Relaxed surfaces of NbSi (Cmcm)

Miller indices refer to the conventional cell with roughly a = 3.5 Å, b = 9.5 Å, c = 3.7 Å. A slab's termination, or an adsorbate's site, needn't be the most stable one. Unless it was free, the lattice is the bulk crystal's, which may come from another functional.

A (112) slab (12 Nb and 12 Si atoms), relaxed in RPBE:
24
Lattice="5.0613 0 0 -2.4758 7.6213 0 0 0 24.1174" pbc="T T F"
Si -2.381 7.328 7.743
Nb 0.192 6.382 7.808
Si 0.156 3.872 7.949
Nb 2.564 4.724 8.72
Nb 1.282 1.763 9.2
Si 3.777 2.441 9.194
Si -1.204 6.851 9.817
Nb 1.281 7.615 10.18
Nb 0.04 4.648 10.682
Si 2.465 5.45 11.151
Si 0.038 2.158 11.363
Nb 2.554 2.905 11.791
Nb -1.207 7.602 12.327
Si 3.786 0.728 12.754
Si -1.117 5.058 12.966
Nb 1.307 5.86 13.435
Nb 0.066 2.893 13.937
Si 2.551 3.657 14.3
Si 0.047 0.446 14.924
Nb 2.541 1.123 14.917
Nb -1.217 5.783 15.397
Si 1.191 6.635 16.168
Nb 1.155 4.125 16.309
Si 3.728 3.18 16.375

A (112) slab with O added as an adsorbate (24 Nb, 1 O and 24 Si atoms), relaxed in RPBE with the first 24 atoms held:
49
Lattice="2.5854 7.6213 0 -10.1226 0 0 0 0 24.1174" pbc="T T F"
Si -7.442 7.328 6.493
Si -2.381 7.328 6.493
Nb -4.869 6.382 6.558
Nb 0.192 6.382 6.558
Si -4.905 3.872 6.699
Si 0.156 3.872 6.699
Nb -7.558 4.724 7.47
Nb -2.497 4.724 7.47
Nb -8.841 1.763 7.95
Nb -3.779 1.763 7.95
Si -6.346 2.441 7.944
Si -1.285 2.441 7.944
Si -6.265 6.851 8.567
Si -1.204 6.851 8.567
Nb -3.78 7.615 8.93
Nb 1.281 7.615 8.93
Nb -5.021 4.648 9.432
Nb 0.04 4.648 9.432
Si -7.658 5.45 9.901
Si -2.596 5.45 9.901
Si -5.024 2.158 10.113
Si 0.038 2.158 10.113
Nb -7.568 2.905 10.541
Nb -2.507 2.905 10.541
Nb -6.272 7.612 11.088
Nb -1.205 7.601 11.077
Si -6.336 0.727 11.502
Si -1.274 0.732 11.526
Si -6.178 5.066 11.715
Si -1.114 5.054 11.725
Nb -3.749 5.857 12.176
Nb 1.311 5.851 12.189
Nb -5.003 2.894 12.655
Nb 0.06 2.89 12.698
Si -2.516 3.639 13.036
Si -7.575 3.671 13.053
Si -5.008 0.448 13.667
Si 0.042 0.451 13.709
Nb -7.584 1.134 13.653
Nb -2.505 1.129 13.709
Nb -6.273 5.812 14.143
Nb -1.27 5.755 14.153
Si -3.873 6.635 14.909
Si 1.196 6.573 14.89
Si -6.361 3.219 15.09
Nb -3.844 4.124 15.058
Nb 1.141 4.017 15.189
Si -1.392 3.16 15.26
O -0.063 3.109 16.386

A (112) slab with O added as an adsorbate (24 Nb, 1 O and 24 Si atoms), relaxed in RPBE with the first 24 atoms held:
49
Lattice="2.5854 7.6213 0 -10.1226 0 0 0 0 24.1174" pbc="T T F"
Si -7.442 7.328 6.493
Si -2.381 7.328 6.493
Nb -4.869 6.382 6.558
Nb 0.192 6.382 6.558
Si -4.905 3.872 6.699
Si 0.156 3.872 6.699
Nb -7.558 4.724 7.47
Nb -2.497 4.724 7.47
Nb -8.841 1.763 7.95
Nb -3.779 1.763 7.95
Si -6.346 2.441 7.944
Si -1.285 2.441 7.944
Si -6.265 6.851 8.567
Si -1.204 6.851 8.567
Nb -3.78 7.615 8.93
Nb 1.281 7.615 8.93
Nb -5.021 4.648 9.432
Nb 0.04 4.648 9.432
Si -7.658 5.45 9.901
Si -2.596 5.45 9.901
Si -5.024 2.158 10.113
Si 0.038 2.158 10.113
Nb -7.568 2.905 10.541
Nb -2.507 2.905 10.541
Nb -6.271 7.614 11.079
Nb -1.208 7.598 11.082
Si -6.337 0.736 11.512
Si -1.283 0.735 11.508
Si -1.135 5.048 11.718
Si -6.171 5.061 11.724
Nb -3.753 5.857 12.166
Nb 1.304 5.86 12.178
Nb -5.004 2.868 12.654
Nb 0.059 2.904 12.671
Si -7.572 3.654 13.041
Si -2.559 3.698 13.116
Si -5.033 0.432 13.692
Si 0.028 0.474 13.682
Nb -7.593 1.104 13.672
Nb -2.545 1.156 13.659
Nb -6.325 5.833 14.133
Nb -1.199 5.798 14.139
Si -3.888 6.583 14.878
Si 1.186 6.648 14.925
Si -6.394 3.232 15.084
Si -1.257 3.179 15.098
Nb 1.186 4.144 15.074
Nb -3.848 4.055 15.501
O -3.894 3.786 17.208
